Relaxed structures: Fm-3m SrCl2(111) on Fddd RuGa2(010)

1 cell of SrCl2(111) on 1 of RuGa2(010), with [1-10] along [100]; the film is strained by +1.7% and −4.2% in the plane and +1.9% along its normal. The learned potential PET-MAD placed the film on the substrate, for up to three pairs of terminations. DFT then relaxed up to 6 Å on each side of the interface, with the rest of the substrate held and the rest of the film rigid, and the same atoms of each slab alone.

The interface (10 Cl, 22 Ga, 11 Ru and 5 Sr atoms), relaxed in r2SCAN+rVV10:
48
Lattice="4.7142 0 0 2.3571 4.3342 0 0 0 56" pbc="T T F"
Ga 2.378 4.318 7.208
Ru 1.189 2.159 7.952
Ga 4.732 4.331 8.391
Ga 3.542 2.168 9.046
Ru 2.36 4.332 9.909
Ga 1.183 2.163 10.472
Ga 4.716 4.331 11.206
Ru 3.538 2.166 11.9
Ga 0 0 12.515
Ga 1.179 2.167 13.235
Ru 2.357 0 13.895
Ga 3.536 2.167 14.554
Ga 0 0 15.275
Ru 1.179 2.167 15.934
Ga 2.357 0 16.594
Ga 3.536 2.167 17.314
Ru 0 0 17.974
Ga 1.179 2.167 18.633
Ga 2.357 0 19.354
Ru 3.536 2.167 20.013
Ga 0 0 20.672
Ga 1.179 2.167 21.393
Ru 2.357 0 22.052
Ga 3.536 2.167 22.712
Ga 0 0 23.432
Ru 1.186 2.167 24.094
Ga 4.715 4.322 24.736
Ga 3.523 2.15 25.47
Ru 0.032 0.009 26.088
Ga 5.854 2.228 26.9
Ga 2.244 0.09 27.48
Ru 3.555 2.176 28.142
Ga 6.849 4.157 28.647
Cl 4.689 2.627 30.36
Sr 2.343 1.2 31.337
Cl 2.33 4.058 32.377
Cl 2.346 1.307 34.363
Sr 2.346 4.185 35.41
Cl 4.703 2.711 36.455
Cl 2.346 4.213 38.462
Sr 4.703 2.74 39.507
Cl 2.346 1.267 40.552
Cl 4.704 2.769 42.559
Sr 2.346 1.295 43.605
Cl 2.347 4.171 44.646
Cl 2.344 1.415 46.632
Sr 2.342 4.274 47.673
Cl 4.702 2.843 48.811

The strained slab of Fm-3m SrCl2(111) alone (10 Cl and 5 Sr atoms), relaxed in r2SCAN+rVV10:
15
Lattice="4.7142 0 0 2.3571 4.3342 0 0 0 32" pbc="T T F"
Cl 4.74 2.688 6.69
Sr 2.38 1.26 7.839
Cl 2.382 4.117 8.88
Cl 2.382 1.345 10.868
Sr 2.381 4.224 11.908
Cl 4.738 2.751 12.954
Cl 2.381 4.253 14.96
Sr 4.738 2.78 16.006
Cl 2.381 1.307 17.051
Cl 4.738 2.808 19.058
Sr 2.381 1.335 20.103
Cl 2.381 4.211 21.144
Cl 2.378 1.455 23.131
Sr 2.376 4.314 24.171
Cl 4.736 2.883 25.31
